Relaxed structures from a DFT study of one Re atom on free-standing graphene with a six-atom hole (one ring) whose 6 rim atoms are replaced by N

They can include metastable forms and reference structures, such as a clean host or a free molecule. Learned potentials proposed many of the starting structures, and made any amorphous part.

A slab (C60N6Re, net moment 1 μB), relaxed in r2SCAN+rVV10:
67
Lattice="14.7285 0 0 -7.3642 12.7552 0 0 0 14" pbc="T T F"
C 3.59 0.707 6.988
C 6.104 0.695 7.001
C 8.605 0.691 7.007
C 11.139 0.709 7
Re 0.443 0.778 6.982
N 2.37 1.41 6.983
C 4.85 1.397 6.996
C 7.356 1.398 7.007
C 9.86 1.387 7.006
N 12.327 1.381 6.993
C 12.301 2.749 6.995
N 0.033 2.761 6.983
C 2.438 2.82 6.986
C 4.893 2.818 7.001
C 7.363 2.816 7.012
C 9.838 2.807 7.01
C -1.186 3.466 6.989
C 1.22 3.524 6.985
C 3.662 3.526 6.995
C 6.125 3.522 7.01
C 8.598 3.52 7.015
C 11.07 3.505 7.005
C -1.218 4.902 6.994
C 1.22 4.936 6.991
C 6.133 4.949 7.014
C 8.592 4.943 7.017
C 11.052 4.93 7.007
C 3.671 4.951 7.001
C -2.452 5.636 7.002
C -0.008 5.649 6.993
C 2.45 5.657 6.998
C 4.906 5.664 7.01
C 7.36 5.656 7.018
C 9.818 5.654 7.014
C -2.469 7.071 7.003
C -0.014 7.067 6.998
C 2.45 7.082 7.003
C 4.908 7.085 7.012
C 7.357 7.086 7.016
C 9.804 7.081 7.012
C -3.706 7.799 7.005
C -1.245 7.786 7
C 1.218 7.787 7.001
C 3.68 7.795 7.008
C 6.136 7.805 7.014
C 8.577 7.806 7.013
C -3.731 9.233 7
C -1.252 9.207 7
C 1.217 9.204 7.004
C 3.69 9.218 7.008
C 6.186 9.24 7.009
C 8.515 9.245 7.005
C -2.49 9.925 6.998
C -0.017 9.915 7.002
C 2.456 9.916 7.006
N 7.346 9.91 7.005
C -4.958 10.002 6.997
C 4.908 9.978 7.007
C -2.502 11.341 6.995
C -0.015 11.331 7.003
C 2.47 11.332 7.005
N 4.908 11.318 7.004
N -4.969 11.365 6.989
C -3.773 12.028 6.989
C -1.259 12.038 6.999
C 1.228 12.033 7.005
C 3.748 11.998 7.003

A slab (C60N6Re, net moment 1 μB), relaxed in r2SCAN+rVV10:
67
Lattice="14.7285 0 0 -7.3642 12.7552 0 0 0 14" pbc="T T F"
C 3.616 0.738 6.998
C 6.121 0.709 6.999
C 8.589 0.706 7
C 11.052 0.702 7
N 12.309 1.349 7
N 2.455 1.409 6.998
C 4.884 1.413 6.999
C 7.354 1.419 7
C 9.828 1.411 7.001
N -0.01 2.775 7
C 2.449 2.753 6.999
C 4.896 2.83 6.999
C 7.359 2.837 7
C 9.825 2.829 7.001
C 12.305 2.756 7
C -1.181 3.478 7
C 1.165 3.466 7
C 3.663 3.527 6.999
C 6.133 3.548 7
C 8.599 3.544 7.001
C 11.078 3.504 7.001
C -1.222 4.92 7.001
C 1.217 4.911 7.001
C 11.059 4.939 7.002
C 3.677 4.951 7
C 6.134 4.97 7.001
C 8.592 4.969 7.002
C -2.448 5.649 7.002
C -0.001 5.639 7.001
C 2.447 5.65 7.001
C 4.906 5.676 7.001
C 7.365 5.687 7.001
C 9.823 5.673 7.002
C -2.458 7.079 7.001
C 0.001 7.07 7.001
C 2.459 7.082 7.001
C 4.915 7.107 7.001
C 7.362 7.117 7.002
C 9.811 7.107 7.002
C -3.687 7.805 7.001
C -1.23 7.786 7.001
C 1.228 7.787 7
C 3.694 7.815 7.001
C 6.141 7.836 7.001
C 8.581 7.846 7.002
C -3.701 9.229 7
C -1.231 9.209 7
C 1.235 9.212 7
C 3.714 9.251 7
C 6.18 9.278 7
C 8.527 9.293 7
C -2.468 9.926 6.999
C -0.005 9.919 7
C 2.46 9.926 7
C -4.916 10.003 6.999
C 4.94 9.995 7
N 7.353 9.985 7
N -4.909 11.347 6.999
C -2.481 11.343 6.999
C -0.01 11.337 6.999
C 2.463 11.345 7
N 4.942 11.405 6.999
C -3.749 12.019 6.998
C -1.243 12.047 6.999
C 1.225 12.051 7
C 3.688 12.053 7
Re 6.453 12.748 6.998
